Relaxed structures: P63/mmc Mg3BN3(10-12) on P21/c La2SiO5(010)

2 cells of Mg3BN3(10-12) on 2 of La2SiO5(010), with [1-210] along [001]; the film is strained by +4.8% and −2.3% in the plane and −0.9% along its normal. The learned potential PET-MAD placed the film on the substrate, for up to three pairs of terminations. DFT then relaxed up to 6 Å on each side of the interface, with the rest of the substrate held and the rest of the film rigid, and the same atoms of each slab alone.

The interface (28 B, 40 La, 84 Mg, 84 N, 100 O and 20 Si atoms), relaxed in r2SCAN+rVV10:
356
Lattice="7.0117 0 0 1.0877 17.5877 0 0 0 53.76" pbc="T T F"
O 6.731 3.738 7.457
O 3.769 12.532 7.457
O 6.83 1.078 8.244
O 3.867 9.871 8.244
O 1.026 7.808 8.253
La 5.91 8.633 8.3
O 5.076 16.602 8.253
La 2.948 17.427 8.3
La 0.918 5.48 8.504
La 4.968 14.274 8.504
Si 6.632 2.646 8.611
Si 3.67 11.44 8.611
O 5.764 6.298 8.689
O 2.802 15.091 8.689
O 3.266 5.423 9.041
O 7.315 14.217 9.041
O 5.292 2.623 9.61
O 2.33 11.416 9.61
O 0.806 3.132 9.669
O 4.856 11.926 9.669
Si 4.555 6.111 9.758
Si 1.593 14.904 9.758
La 5.159 0.142 9.936
La 2.197 8.936 9.936
O 2.796 0.94 10.057
O 6.845 9.734 10.057
O 4.349 7.703 10.171
O 1.387 16.497 10.171
La 3.096 3.392 10.45
La 7.146 12.186 10.45
O 4.907 5.214 11.059
O 1.329 5.254 11.095
O 1.945 14.008 11.059
O 5.379 14.048 11.095
La 6.537 3.397 11.816
La 3.575 12.191 11.816
La 1.575 0.075 12.001
O 6.346 0.999 11.978
O 0.948 7.767 11.953
La 5.625 8.869 12.001
O 3.384 9.793 11.978
O 4.997 16.561 11.953
O 1.717 2.571 12.429
Si 1.122 6.204 12.374
O 5.767 11.365 12.429
Si 5.171 14.997 12.374
O 4.192 3.191 12.693
O 1.23 11.985 12.693
O 6.881 5.59 13.233
O 3.919 14.383 13.233
Si 2.915 2.626 13.537
O 2.348 6.218 13.483
Si 6.964 11.42 13.537
O 6.398 15.012 13.483
O 3.111 1.05 13.946
O 4.709 7.8 13.9
La 2.444 8.693 13.887
O 7.161 9.844 13.946
O 1.747 16.594 13.9
La 6.494 17.486 13.887
La 4.545 5.372 14.107
La 1.583 14.166 14.107
O 2.676 3.582 14.808
O 6.182 3.582 14.847
O 3.22 12.375 14.847
O 6.726 12.375 14.808
La 1.04 5.372 15.548
La 5.089 14.166 15.548
O 6.617 1.05 15.709
O 3.655 9.844 15.709
O 1.203 7.8 15.754
La 5.95 8.693 15.768
O 5.253 16.594 15.754
La 2.988 17.486 15.768
Si 6.421 2.626 16.118
Si 3.459 11.42 16.118
O 5.854 6.218 16.172
O 2.892 15.012 16.172
O 3.375 5.59 16.422
O 7.425 14.383 16.422
O 0.674 3.204 16.984
O 4.724 11.998 16.984
O 5.208 2.575 17.233
O 2.246 11.369 17.233
Si 4.641 6.167 17.288
Si 1.679 14.961 17.288
La 5.111 0.101 17.638
La 2.149 8.895 17.638
O 2.846 0.994 17.651
O 4.444 7.744 17.696
O 6.896 9.788 17.651
O 1.482 16.538 17.696
La 3.01 3.422 17.857
La 7.06 12.216 17.857
O 1.373 5.212 18.598
O 4.879 5.212 18.559
O 1.917 14.006 18.559
O 5.423 14.006 18.598
La 6.516 3.422 19.299
La 3.554 12.216 19.299
La 1.605 0.101 19.518
O 6.352 0.994 19.505
O 0.938 7.744 19.46
La 5.655 8.895 19.518
O 3.39 9.788 19.505
O 4.988 16.538 19.46
O 1.702 2.575 19.923
Si 1.135 6.167 19.869
O 5.751 11.369 19.923
Si 5.185 14.961 19.869
O 4.18 3.204 20.173
O 1.218 11.998 20.173
O 6.906 5.539 20.753
O 3.95 14.316 20.752
Si 2.912 2.63 21.014
O 2.365 6.232 20.957
Si 6.962 11.433 21.017
O 6.401 15.096 20.993
O 3.105 1.052 21.424
O 4.725 7.83 21.422
La 5.411 0.041 21.453
La 2.476 8.633 21.472
La 1.623 14.307 21.501
O 1.812 16.71 21.484
O 7.187 9.915 21.551
La 4.511 5.336 21.653
O 6.693 12.493 22.204
O 5.916 3.389 22.301
O 2.581 3.563 22.256
O 2.962 12.545 22.976
La 1.03 5.152 23.126
La 5.149 14.389 23.219
La 1.877 0.144 23.312
O 6.713 1.067 23.263
O 3.736 9.973 23.285
O 5.27 16.766 23.327
O 1.249 7.724 23.363
La 5.985 8.579 23.381
O 3.005 15.288 23.557
Si 6.106 2.555 23.678
O 5.812 6.121 23.706
O 7.596 14.479 23.76
O 3.273 5.666 23.864
Si 3.671 11.462 23.954
La 7.548 12.002 24.38
O 4.803 2.08 24.584
O 7.088 3.42 24.642
O 5.071 12.031 24.6
Si 1.801 15.137 24.625
Si 4.524 6.193 24.738
O 7.223 9.895 24.854
O 4.365 7.786 25.059
O 1.483 16.634 25.102
La 2.26 8.805 25.213
O 2.654 11.22 25.237
La 6.294 17.378 25.358
O 5.605 14.993 25.753
O 2.122 14.184 25.906
O 4.749 5.431 26.131
La 5.386 3.226 26.724
Mg 5.436 11.642 26.705
Mg 2.244 12.333 26.861
Mg 4.051 14.436 26.853
Mg 7.145 14.411 26.919
N 7.296 12.37 27.324
N 6.246 0.827 27.502
N 5.505 9.726 27.698
N 3.964 12.501 27.724
N 2.707 0.717 27.765
N 2.122 9.45 27.818
Mg 3.899 5.851 27.889
Mg 7.122 5.924 27.994
B 5.503 8.427 28.008
B 7.423 17.187 28.007
B 2.061 8.154 28.119
B 3.867 17.022 28.094
Mg 0.883 1.862 28.283
N 7.167 3.919 28.295
N 1.992 6.823 28.328
Mg 7.363 10.45 28.254
N 5.515 7.147 28.445
N 7.425 15.887 28.39
N 3.833 3.876 28.509
Mg 3.799 10.555 28.545
N 3.945 15.715 28.498
Mg 3.577 1.939 29.222
Mg 1.957 4.26 29.422
Mg 7.406 13.075 29.469
Mg 3.947 13.486 29.47
Mg 2.126 15.628 29.631
Mg 5.565 3.938 29.705
Mg 5.755 15.647 29.665
N 1.735 1.957 30.343
N 7.397 10.809 30.383
N 2.141 13.654 30.37
N 5.722 13.674 30.399
Mg 5.438 7.122 30.546
N 5.139 1.948 30.619
Mg 1.862 7.12 30.558
N 3.878 10.632 30.621
B 1.481 0.715 30.796
B 7.293 9.53 30.813
B 5.007 0.673 30.962
B 3.763 9.34 30.952
N 7.186 8.257 31.236
Mg 2.176 11.729 31.174
Mg 5.606 11.735 31.17
N 1.81 5.197 31.265
N 5.36 5.189 31.325
N 3.647 8.045 31.294
N 2.373 17.043 31.256
N 5.909 16.959 31.312
Mg 1.714 3.255 32.031
Mg 5.181 3.283 32.2
Mg 3.578 5.667 32.237
Mg 7.093 5.556 32.304
Mg 2.321 14.444 32.261
Mg 5.847 14.484 32.261
Mg 4.165 16.768 32.495
Mg 7.671 16.768 32.495
N 4.089 14.835 33.23
N 7.595 14.835 33.23
N 3.443 3.089 33.261
N 6.949 3.089 33.261
N 2.24 11.884 33.266
N 5.746 11.884 33.266
Mg 3.665 8.344 33.428
Mg 7.171 8.344 33.428
B 3.293 1.827 33.699
B 6.799 1.827 33.699
B 2.084 10.621 33.697
B 5.59 10.621 33.697
Mg 4.011 12.901 33.967
Mg 7.517 12.901 33.967
N 3.147 0.566 34.136
N 6.653 0.566 34.136
N 1.931 9.359 34.13
N 5.437 9.359 34.13
N 3.589 6.412 34.166
N 7.095 6.412 34.166
Mg 3.513 4.478 34.9
Mg 7.019 4.478 34.9
Mg 1.839 6.788 35.108
Mg 5.345 6.788 35.108
Mg 4.154 15.577 35.111
Mg 7.66 15.577 35.111
Mg 1.393 0.297 35.318
Mg 4.899 0.297 35.318
N 1.76 4.206 36.084
N 5.265 4.206 36.084
N 4.062 13 36.089
N 7.568 13 36.089
N 2.405 15.952 36.053
N 5.911 15.952 36.053
Mg 1.981 9.461 36.251
Mg 5.487 9.461 36.251
B 1.609 2.944 36.522
B 5.115 2.944 36.522
B 3.906 11.738 36.52
B 7.412 11.738 36.52
Mg 2.327 14.018 36.79
Mg 5.833 14.018 36.79
N 1.463 1.682 36.959
N 4.969 1.682 36.959
N 1.905 7.529 36.989
N 5.411 7.529 36.989
N 3.753 10.476 36.953
N 7.259 10.476 36.953
Mg 1.829 5.595 37.723
Mg 5.335 5.595 37.723
Mg 3.661 7.904 37.931
Mg 7.167 7.904 37.931
Mg 2.47 16.694 37.934
Mg 5.976 16.694 37.934
Mg 3.215 1.414 38.141
Mg 6.721 1.414 38.141
N 3.582 5.323 38.907
N 7.087 5.323 38.907
N 2.378 14.117 38.912
N 5.884 14.117 38.912
N 4.227 17.068 38.876
N 7.733 17.068 38.876
Mg 3.803 10.578 39.074
Mg 7.309 10.578 39.074
B 3.432 4.061 39.345
B 6.937 4.061 39.345
B 2.222 12.854 39.344
B 5.728 12.854 39.344
Mg 4.149 15.135 39.614
Mg 7.655 15.135 39.614
N 3.285 2.799 39.782
N 6.791 2.799 39.782
N 3.727 8.646 39.812
N 7.233 8.646 39.812
N 2.069 11.592 39.776
N 5.575 11.592 39.776
Mg 3.651 6.711 40.546
Mg 7.157 6.711 40.546
Mg 3.205 0.223 40.757
Mg 6.711 0.223 40.757
Mg 1.977 9.021 40.754
Mg 5.483 9.021 40.754
Mg 1.526 2.599 40.933
Mg 5.032 2.599 40.933
N 1.454 0.663 41.687
N 4.96 0.663 41.687
N 1.876 6.449 41.716
N 5.382 6.449 41.716
N 4.234 15.384 41.758
N 7.74 15.384 41.758
Mg 2.219 11.696 41.882
Mg 5.725 11.696 41.882
B 4.106 14.089 42.079
B 7.612 14.089 42.079
B 1.698 5.188 42.188
B 5.204 5.188 42.188
N 3.978 12.803 42.427
N 7.484 12.803 42.427
Mg 2.492 16.389 42.518
Mg 5.998 16.389 42.518
N 1.51 3.919 42.581
N 5.016 3.919 42.581
N 2.192 9.792 42.648
N 5.698 9.792 42.648
Mg 2.161 7.696 43.444
Mg 5.666 7.696 43.444
Mg 1.468 1.735 43.453
Mg 4.974 1.735 43.453
Mg 3.95 9.987 43.65
Mg 7.456 9.987 43.65
Mg 3.255 3.89 43.979
Mg 6.76 3.89 43.979
N 3.221 1.866 44.403
N 6.727 1.866 44.403
Mg 4.018 13.047 44.46
Mg 7.523 13.047 44.46
N 3.043 5.751 44.64
N 6.549 5.751 44.64
N 2.499 16.436 44.729
N 6.005 16.436 44.729
N 0.577 8.149 44.779
N 4.082 8.149 44.779
B 3.692 6.836 44.905
B 7.198 6.836 44.905
Mg 3.17 0.016 45.042
Mg 6.676 0.016 45.042
B 2.375 15.141 45.056
B 5.88 15.141 45.056
N 2.26 13.83 45.264
N 5.766 13.83 45.264
N 4.014 11.224 45.588
N 7.52 11.224 45.588
Mg 2.263 11.949 46.174
Mg 5.769 11.949 46.174
Mg 4.057 9.372 46.306
Mg 7.563 9.372 46.306

The strained slab of P63/mmc Mg3BN3(10-12) alone (28 B, 84 Mg and 84 N atoms), relaxed in r2SCAN+rVV10:
196
Lattice="7.0117 0 0 1.0877 17.5877 0 0 0 33.6" pbc="T T F"
Mg 5.674 11.649 7.106
Mg 2.168 11.663 7.149
Mg 4.064 14.289 7.071
Mg 7.304 14.289 7.071
N 3.926 12.382 7.748
N 7.424 12.381 7.748
N 2.162 9.704 7.971
N 5.668 9.698 7.956
N 2.426 0.67 8.186
N 5.933 0.669 8.186
B 2.105 8.381 8.203
B 5.611 8.377 8.195
Mg 3.8 5.872 8.323
Mg 7.307 5.871 8.325
B 3.761 16.981 8.3
B 7.264 16.98 8.301
N 2.038 7.081 8.556
N 5.543 7.078 8.555
N 3.953 15.629 8.579
N 7.452 15.626 8.579
Mg 0.637 1.779 8.672
Mg 4.145 1.779 8.672
N 0.317 3.921 8.724
N 3.822 3.921 8.722
Mg 3.92 10.44 8.782
Mg 7.414 10.441 8.782
Mg 3.935 13.399 9.657
Mg 7.45 13.401 9.655
Mg 2.075 3.878 9.797
Mg 5.579 3.88 9.797
Mg 2.185 15.66 9.834
Mg 5.691 15.666 9.847
N 2.189 13.659 10.595
N 5.695 13.661 10.589
N 1.531 1.952 10.745
N 5.037 1.956 10.745
Mg 1.908 7.087 10.738
Mg 5.413 7.087 10.737
N 3.917 10.68 10.813
N 7.419 10.679 10.814
B 1.408 0.681 11.098
B 4.914 0.686 11.101
B 3.788 9.387 11.161
B 7.292 9.386 11.162
Mg 2.162 11.748 11.408
Mg 5.669 11.75 11.407
N 1.821 5.166 11.484
N 5.327 5.167 11.484
N 3.66 8.093 11.487
N 7.166 8.092 11.487
N 2.364 16.958 11.492
N 5.87 16.964 11.497
Mg 1.647 3.227 12.335
Mg 5.153 3.228 12.336
Mg 3.571 5.591 12.478
Mg 7.077 5.592 12.477
Mg 2.305 14.518 12.464
Mg 5.811 14.514 12.465
Mg 4.134 16.772 12.711
Mg 7.64 16.772 12.711
N 4.058 14.838 13.447
N 7.564 14.838 13.447
N 3.413 3.093 13.478
N 6.919 3.093 13.478
N 2.209 11.887 13.482
N 5.715 11.887 13.482
Mg 3.634 8.348 13.645
Mg 7.14 8.348 13.645
B 3.263 1.831 13.916
B 6.769 1.831 13.916
B 2.053 10.624 13.914
B 5.559 10.624 13.914
Mg 3.98 12.905 14.184
Mg 7.486 12.905 14.184
N 1.9 9.363 14.347
N 5.406 9.363 14.347
N 3.116 0.569 14.352
N 6.622 0.569 14.352
N 3.558 6.416 14.383
N 7.064 6.416 14.383
Mg 3.483 4.481 15.117
Mg 6.988 4.481 15.117
Mg 1.808 6.791 15.325
Mg 5.314 6.791 15.325
Mg 4.124 15.581 15.328
Mg 7.63 15.581 15.328
Mg 1.363 0.301 15.534
Mg 4.869 0.301 15.534
N 1.729 4.21 16.301
N 5.235 4.21 16.301
N 4.031 13.004 16.305
N 7.537 13.004 16.305
N 2.374 15.955 16.27
N 5.88 15.955 16.27
Mg 1.95 9.465 16.468
Mg 5.456 9.465 16.468
B 1.579 2.948 16.739
B 5.085 2.948 16.739
B 3.875 11.741 16.738
B 7.381 11.741 16.738
Mg 2.296 14.022 17.007
Mg 5.802 14.022 17.007
N 1.432 1.686 17.175
N 4.938 1.686 17.175
N 1.875 7.532 17.206
N 5.38 7.532 17.206
N 3.722 10.479 17.17
N 7.228 10.479 17.17
Mg 1.799 5.598 17.94
Mg 5.305 5.598 17.94
Mg 3.63 7.908 18.148
Mg 7.136 7.908 18.148
Mg 2.44 16.697 18.151
Mg 5.946 16.697 18.151
Mg 3.185 1.418 18.358
Mg 6.691 1.418 18.358
N 3.551 5.326 19.124
N 7.057 5.326 19.124
N 2.347 14.121 19.129
N 5.853 14.121 19.129
N 4.196 17.072 19.093
N 7.702 17.072 19.093
Mg 3.772 10.582 19.291
Mg 7.278 10.582 19.291
B 3.401 4.065 19.562
B 6.907 4.065 19.562
B 2.191 12.858 19.561
B 5.697 12.858 19.561
Mg 4.118 15.139 19.83
Mg 7.624 15.139 19.83
N 3.254 2.803 19.999
N 6.76 2.803 19.999
N 3.697 8.649 20.029
N 7.202 8.649 20.029
N 2.038 11.596 19.993
N 5.544 11.596 19.993
Mg 3.621 6.715 20.763
Mg 7.127 6.715 20.763
Mg 3.174 0.227 20.974
Mg 6.68 0.227 20.974
Mg 1.947 9.025 20.971
Mg 5.452 9.025 20.971
Mg 1.496 2.603 21.15
Mg 5.001 2.603 21.15
N 1.424 0.667 21.904
N 4.929 0.667 21.904
N 1.846 6.453 21.933
N 5.351 6.453 21.933
N 4.203 15.388 21.975
N 7.709 15.388 21.975
Mg 2.188 11.7 22.099
Mg 5.694 11.7 22.099
B 4.076 14.093 22.296
B 7.582 14.093 22.296
B 1.668 5.191 22.405
B 5.173 5.191 22.405
N 3.947 12.806 22.644
N 7.453 12.806 22.644
Mg 2.462 16.393 22.735
Mg 5.968 16.393 22.735
N 1.48 3.923 22.797
N 4.986 3.923 22.797
N 2.161 9.796 22.865
N 5.667 9.796 22.865
Mg 1.438 1.738 23.67
Mg 4.943 1.738 23.67
Mg 2.13 7.699 23.661
Mg 5.636 7.699 23.661
Mg 3.92 9.991 23.867
Mg 7.425 9.991 23.867
Mg 3.224 3.894 24.196
Mg 6.73 3.894 24.196
N 3.19 1.87 24.62
N 6.696 1.87 24.62
Mg 3.987 13.05 24.677
Mg 7.493 13.05 24.677
N 3.013 5.755 24.857
N 6.518 5.755 24.857
N 2.468 16.44 24.946
N 5.974 16.44 24.946
N 0.546 8.153 24.996
N 4.052 8.153 24.996
B 3.662 6.84 25.122
B 7.167 6.84 25.122
Mg 3.139 0.02 25.259
Mg 6.645 0.02 25.259
B 2.344 15.145 25.273
B 5.85 15.145 25.273
N 2.229 13.834 25.481
N 5.735 13.834 25.481
N 3.983 11.228 25.805
N 7.489 11.228 25.805
Mg 2.232 11.953 26.391
Mg 5.738 11.953 26.391
Mg 4.026 9.375 26.523
Mg 7.532 9.375 26.523

The interface (28 B, 40 La, 84 Mg, 84 N, 100 O and 20 Si atoms), relaxed in r2SCAN+rVV10:
356
Lattice="7.0117 0 0 1.0877 17.5877 0 0 0 53.76" pbc="T T F"
O 6.731 3.738 6.978
O 3.769 12.532 6.978
O 6.83 1.078 7.765
O 1.026 7.808 7.774
La 5.91 8.633 7.822
O 3.867 9.871 7.765
O 5.076 16.602 7.774
La 2.948 17.427 7.822
La 0.918 5.48 8.025
La 4.968 14.274 8.025
Si 6.632 2.646 8.132
Si 3.67 11.44 8.132
O 5.764 6.298 8.21
O 2.802 15.091 8.21
O 3.266 5.423 8.562
O 7.315 14.217 8.562
O 5.292 2.623 9.131
O 2.33 11.416 9.131
O 0.806 3.132 9.19
O 4.856 11.926 9.19
Si 4.555 6.111 9.28
Si 1.593 14.904 9.28
La 5.159 0.142 9.457
La 2.197 8.936 9.457
O 2.796 0.94 9.579
O 6.845 9.734 9.579
O 4.349 7.703 9.692
O 1.387 16.497 9.692
La 3.096 3.392 9.971
La 7.146 12.186 9.971
O 4.907 5.214 10.58
O 1.329 5.254 10.616
O 1.945 14.008 10.58
O 5.379 14.048 10.616
La 6.537 3.397 11.338
La 3.575 12.191 11.338
La 1.575 0.075 11.522
O 6.346 0.999 11.499
O 0.948 7.767 11.475
La 5.625 8.869 11.522
O 3.384 9.793 11.499
O 4.997 16.561 11.475
O 1.717 2.571 11.95
Si 1.122 6.204 11.896
O 5.767 11.365 11.95
Si 5.171 14.997 11.896
O 4.192 3.191 12.214
O 1.23 11.985 12.214
O 6.881 5.59 12.754
O 3.919 14.383 12.754
O 2.348 6.218 13.004
O 6.398 15.012 13.004
Si 2.915 2.626 13.058
Si 6.964 11.42 13.058
O 4.709 7.8 13.422
La 2.444 8.693 13.408
O 1.747 16.594 13.422
La 6.494 17.486 13.408
O 3.111 1.05 13.467
O 7.161 9.844 13.467
La 4.545 5.372 13.628
La 1.583 14.166 13.628
O 2.676 3.582 14.329
O 6.726 12.375 14.329
O 6.182 3.582 14.368
O 3.22 12.375 14.368
La 1.04 5.372 15.069
La 5.089 14.166 15.069
O 6.617 1.05 15.23
O 3.655 9.844 15.23
O 1.203 7.8 15.276
La 5.95 8.693 15.289
O 5.253 16.594 15.276
La 2.988 17.486 15.289
Si 6.421 2.626 15.639
Si 3.459 11.42 15.639
O 5.854 6.218 15.693
O 2.892 15.012 15.693
O 3.375 5.59 15.943
O 7.425 14.383 15.943
O 0.674 3.204 16.505
O 4.724 11.998 16.505
O 5.208 2.575 16.755
Si 4.641 6.167 16.809
O 2.246 11.369 16.755
Si 1.679 14.961 16.809
La 5.111 0.101 17.159
O 2.846 0.994 17.172
O 4.444 7.744 17.218
La 2.149 8.895 17.159
O 6.896 9.788 17.172
O 1.482 16.538 17.218
La 3.01 3.422 17.379
La 7.06 12.216 17.379
O 1.373 5.212 18.119
O 4.879 5.212 18.08
O 1.917 14.006 18.08
O 5.423 14.006 18.119
La 6.516 3.422 18.82
La 3.554 12.216 18.82
La 1.605 0.101 19.04
O 6.352 0.994 19.026
O 0.938 7.744 18.981
La 5.655 8.895 19.04
O 3.39 9.788 19.026
O 4.988 16.538 18.981
O 1.702 2.575 19.444
Si 1.135 6.167 19.39
O 5.751 11.369 19.444
Si 5.185 14.961 19.39
O 4.18 3.204 19.694
O 1.218 11.998 19.694
O 6.877 5.554 20.229
O 3.869 14.512 20.225
O 2.375 6.173 20.455
Si 6.966 11.362 20.542
O 6.382 15.008 20.511
Si 2.925 2.607 20.569
La 2.447 8.779 20.877
O 7.114 9.785 20.909
O 1.707 16.616 20.95
La 6.491 17.52 20.912
O 3.085 1.038 21.02
O 4.75 7.698 21.006
La 1.57 14.212 21.018
La 4.529 5.38 21.128
O 3.474 12.34 21.428
O 6.23 3.476 21.836
O 6.707 12.321 21.818
O 2.753 3.564 21.861
La 0.989 5.262 22.432
O 1.025 7.619 22.416
O 4.314 9.943 22.421
La 5 14.085 22.473
O 1.976 10.631 22.741
Si 3.493 11.308 22.687
O 6.677 0.999 22.833
O 5.277 16.6 22.896
La 6.032 8.513 22.954
La 2.947 17.41 22.988
O 2.763 14.962 23.132
Si 6.469 2.615 23.183
O 5.77 6 23.356
O 3.215 5.782 23.509
O 7.264 14.287 23.464
O 0.767 3.224 23.949
O 4.083 12.257 23.888
La 7.562 11.792 24.144
O 5.184 2.495 24.179
La 2.422 8.402 24.186
Si 1.572 14.813 24.297
Si 4.55 6.052 24.436
La 5.179 0.085 24.599
La 3.023 3.209 24.74
O 3.017 0.905 24.801
O 1.33 16.34 24.8
O 4.56 7.59 25.07
O 1.925 13.596 25.3
N 6.286 10.332 25.388
O 0.922 7.536 25.546
N 2.594 10.204 25.545
O 4.391 5.118 25.73
Mg 3.21 12.118 25.77
Mg 4.505 9.423 26.15
Mg 0.888 9.404 26.427
Mg 6.183 11.607 26.906
Mg 4.376 6.687 27.186
Mg 0.755 6.851 27.338
N 2.37 3.33 27.416
N 4.392 12.228 27.511
N 5.847 3.205 27.639
B 2.452 4.638 27.748
B 5.944 4.532 27.775
N 0.827 12.151 27.786
B 4.642 13.479 27.909
B 1.144 13.419 27.98
N 6.087 5.828 28.131
N 4.362 8.671 28.081
Mg 0.63 2.616 28.178
Mg 4.076 2.621 28.248
N 2.536 5.904 28.167
N 0.827 8.716 28.329
N 1.339 14.674 28.427
N 4.835 14.691 28.424
Mg 4.26 10.572 28.933
Mg 2.623 8.109 29.055
Mg 6.058 8.242 29.133
Mg 0.94 10.581 29.119
Mg 1.352 16.577 29.158
Mg 4.855 16.594 29.21
Mg 3.058 14.587 29.458
Mg 6.591 14.55 29.458
N 3.099 16.667 30.107
N 6.619 16.675 30.099
N 0.447 2.041 30.19
N 3.897 2.046 30.228
Mg 6 5.596 30.243
N 6.058 10.804 30.197
Mg 2.475 5.584 30.292
N 2.667 10.839 30.283
B 0.574 3.303 30.64
B 6.273 12.045 30.639
B 4.058 3.31 30.666
B 2.837 12.092 30.692
Mg 2.138 0.991 30.847
Mg 5.662 1.014 30.817
N 0.715 4.576 31.028
N 4.223 4.586 31.03
N 2.55 7.478 31.044
N 6.032 7.485 31.052
N 6.481 13.299 31.101
N 2.989 13.362 31.114
Mg 2.612 9.397 31.784
Mg 6.089 9.416 31.783
Mg 0.78 7.103 31.989
Mg 4.292 7.073 31.995
Mg 3.049 15.866 32.011
Mg 6.558 15.896 32.015
Mg 1.22 13.556 32.225
Mg 4.726 13.556 32.225
N 2.057 0.853 32.996
N 5.563 0.853 32.996
N 0.854 9.647 32.992
N 4.36 9.647 32.992
N 1.296 15.489 32.961
N 4.802 15.489 32.961
Mg 0.632 4.392 33.159
Mg 4.138 4.392 33.159
B 2.213 2.116 33.428
B 5.719 2.116 33.428
B 1.004 10.909 33.43
B 4.51 10.909 33.43
Mg 1.374 17.423 33.698
Mg 4.88 17.423 33.698
N 2.367 3.378 33.861
N 5.872 3.378 33.861
N 0.708 6.324 33.897
N 4.214 6.324 33.897
N 1.151 12.171 33.866
N 4.656 12.171 33.866
Mg 0.784 8.259 34.631
Mg 4.29 8.259 34.631
Mg 2.458 5.949 34.839
Mg 5.964 5.949 34.839
Mg 1.231 14.747 34.842
Mg 4.737 14.747 34.842
Mg 2.904 12.439 35.048
Mg 6.41 12.439 35.048
N 2.538 8.531 35.815
N 6.044 8.531 35.815
N 2.98 14.373 35.784
N 6.486 14.373 35.784
N 1.323 17.324 35.819
N 4.829 17.324 35.819
Mg 2.316 3.275 35.982
Mg 5.822 3.275 35.982
B 0.392 0.999 36.251
B 3.897 0.999 36.251
B 2.688 9.792 36.253
B 6.194 9.792 36.253
Mg 3.058 16.306 36.521
Mg 6.564 16.306 36.521
N 0.545 2.261 36.684
N 4.05 2.261 36.684
N 2.392 5.208 36.72
N 5.898 5.208 36.72
N 2.834 11.054 36.689
N 6.34 11.054 36.689
Mg 2.468 7.142 37.454
Mg 5.974 7.142 37.454
Mg 0.636 4.832 37.662
Mg 4.142 4.832 37.662
Mg 2.915 13.63 37.665
Mg 6.42 13.63 37.665
Mg 1.082 11.322 37.871
Mg 4.588 11.322 37.871
N 0.716 7.414 38.638
N 4.222 7.414 38.638
N 1.158 13.256 38.607
N 4.664 13.256 38.607
N 3.007 16.207 38.642
N 6.513 16.207 38.642
Mg 0.494 2.159 38.805
Mg 4 2.159 38.805
B 0.866 8.676 39.076
B 4.372 8.676 39.076
B 3.163 17.47 39.074
B 6.669 17.47 39.074
Mg 1.236 15.189 39.344
Mg 4.742 15.189 39.344
N 2.228 1.144 39.507
N 5.734 1.144 39.507
N 0.57 4.091 39.543
N 4.076 4.091 39.543
N 1.012 9.937 39.512
N 4.518 9.937 39.512
Mg 0.646 6.025 40.277
Mg 4.152 6.025 40.277
Mg 2.32 3.715 40.485
Mg 5.826 3.715 40.485
Mg 1.093 12.514 40.488
Mg 4.598 12.514 40.488
Mg 2.772 10.178 40.679
Mg 6.278 10.178 40.679
N 2.393 6.369 41.436
N 5.899 6.369 41.436
N 2.842 12.088 41.457
N 6.348 12.088 41.457
N 1.166 15.015 41.482
N 4.672 15.015 41.482
Mg 2.175 1.011 41.643
Mg 5.681 1.011 41.643
B 2.562 7.612 41.929
B 6.068 7.612 41.929
B 1.331 16.294 41.85
B 4.836 16.294 41.85
Mg 2.901 14.004 42.194
Mg 6.407 14.004 42.194
N 1.488 17.564 42.27
N 4.994 17.564 42.27
N 2.28 2.946 42.391
N 5.786 2.946 42.391
N 2.724 8.845 42.435
N 6.23 8.845 42.435
Mg 2.314 5.027 43.016
Mg 5.82 5.027 43.016
Mg 0.53 3 43.274
Mg 4.036 3 43.274
Mg 2.783 11.13 43.275
Mg 6.288 11.13 43.275
Mg 0.97 8.947 43.725
Mg 4.476 8.947 43.725
N 0.547 4.911 44.08
N 4.053 4.911 44.08
N 1.027 10.937 44.305
N 4.533 10.937 44.305
N 2.861 13.876 44.343
N 6.367 13.876 44.343
Mg 1.414 17.102 44.292
Mg 4.92 17.102 44.292
B 0.725 6.086 44.663
B 4.23 6.086 44.663
Mg 1.105 12.88 44.697
Mg 4.611 12.88 44.697
B 3.03 15.17 44.7
B 6.536 15.17 44.7
N 3.173 16.458 44.93
N 6.679 16.458 44.93
N 0.937 7.314 45.144
N 4.443 7.314 45.144
Mg 2.681 7.835 46.169
Mg 6.187 7.835 46.169
Mg 0.962 10.319 46.338
Mg 4.467 10.319 46.338
N 2.715 9.641 46.823
N 6.221 9.641 46.823
